Relaxed crystal structures

Cu3SnS4 (I-42m), relaxed in r2SCAN:
{"group": "I-42m", "cell": {"a": 5.359, "c": 10.733}, "sites": [["Sn", "2a", 0, 0, 0], ["Cu", "2b", 0, 0, 0.5], ["Cu", "4d", 0, 0.5, 0.25], ["S", "8i", 0.263, 0.263, 0.1315]]}

CuS (P-6m2), relaxed in r2SCAN:
{"group": "P-6m2", "cell": {"a": 3.773, "c": 8.206}, "sites": [["Cu", "1f", "2/3", "1/3", 0.5], ["Cu", "2h", "1/3", "2/3", 0.2152], ["S", "1d", "1/3", "2/3", 0.5], ["S", "2g", 0, 0, 0.129]]}

CuS (P-6m2), relaxed in PBEsol:
{"group": "P-6m2", "cell": {"a": 3.737, "c": 8.106}, "sites": [["Cu", "1f", "2/3", "1/3", 0.5], ["Cu", "2h", "1/3", "2/3", 0.2158], ["S", "1d", "1/3", "2/3", 0.5], ["S", "2g", 0, 0, 0.1306]]}

CuS (F-43m), relaxed in r2SCAN:
{"group": "F-43m", "cell": {"a": 5.173}, "sites": [["Cu", "4a", 0, 0, 0], ["S", "4c", 0.25, 0.25, 0.25]]}

Cu3GaS4 (I-42m), relaxed in r2SCAN:
{"group": "I-42m", "cell": {"a": 5.22, "c": 10.574}, "sites": [["Ga", "2a", 0, 0, 0], ["Cu", "2b", 0, 0, 0.5], ["Cu", "4d", 0, 0.5, 0.25], ["S", "8i", 0.2522, 0.2522, 0.126]]}

Y3AsS2 (Immm), relaxed in r2SCAN:
{"group": "Immm", "cell": {"a": 3.997, "b": 11.906, "c": 5.624}, "sites": [["As", "2a", 0, 0, 0], ["S", "4g", 0, 0.3337, 0], ["Y", "2c", 0.5, 0.5, 0], ["Y", "4h", 0, 0.332, 0.5]]}

Cu2HgS3 (Imm2), relaxed in r2SCAN:
{"group": "Imm2", "cell": {"a": 3.799, "b": 11.461, "c": 5.442}, "sites": [["Hg", "2a", 0, 0, 0], ["Cu", "4d", 0, 0.3301, 0.022], ["S", "2b", 0, 0.5, 0.8179], ["S", "4d", 0, 0.1848, 0.7402]]}

Sc3AsS2 (Immm), relaxed in r2SCAN:
{"group": "Immm", "cell": {"a": 3.753, "b": 11.266, "c": 5.304}, "sites": [["As", "2a", 0, 0, 0], ["S", "4g", 0, 0.3333, 0], ["Sc", "2c", 0.5, 0.5, 0], ["Sc", "4h", 0, 0.3318, 0.5]]}

Y3AsS2 (Immm), relaxed in PBEsol:
{"group": "Immm", "cell": {"a": 3.948, "b": 11.755, "c": 5.559}, "sites": [["As", "2a", 0, 0, 0], ["S", "4g", 0, 0.3342, 0], ["Y", "2c", 0.5, 0.5, 0], ["Y", "4h", 0, 0.3305, 0.5]]}

Y3AsS2 (P-3m1), relaxed in PBEsol:
{"group": "P-3m1", "cell": {"a": 3.939, "c": 9.588}, "sites": [["As", "1a", 0, 0, 0], ["Y", "2d", "1/3", "2/3", 0.1723], ["S", "2d", "1/3", "2/3", 0.6617], ["Y", "1b", 0, 0, 0.5]]}

Y3AsS2 (I4/mmm), relaxed in r2SCAN:
{"group": "I4/mmm", "cell": {"a": 3.983, "c": 16.891}, "sites": [["As", "2a", 0, 0, 0], ["Y", "2b", 0, 0, 0.5], ["Y", "4e", 0, 0, 0.1662], ["S", "4e", 0, 0, 0.3315]]}

Y3AsS2 (R-3m), relaxed in r2SCAN:
{"group": "R-3m", "cell": {"a": 3.946, "c": 30.496}, "sites": [["As", "3a", 0, 0, 0], ["Y", "3b", 0, 0, 0.5], ["Y", "6c", 0, 0, 0.3873], ["S", "6c", 0, 0, 0.2212]]}
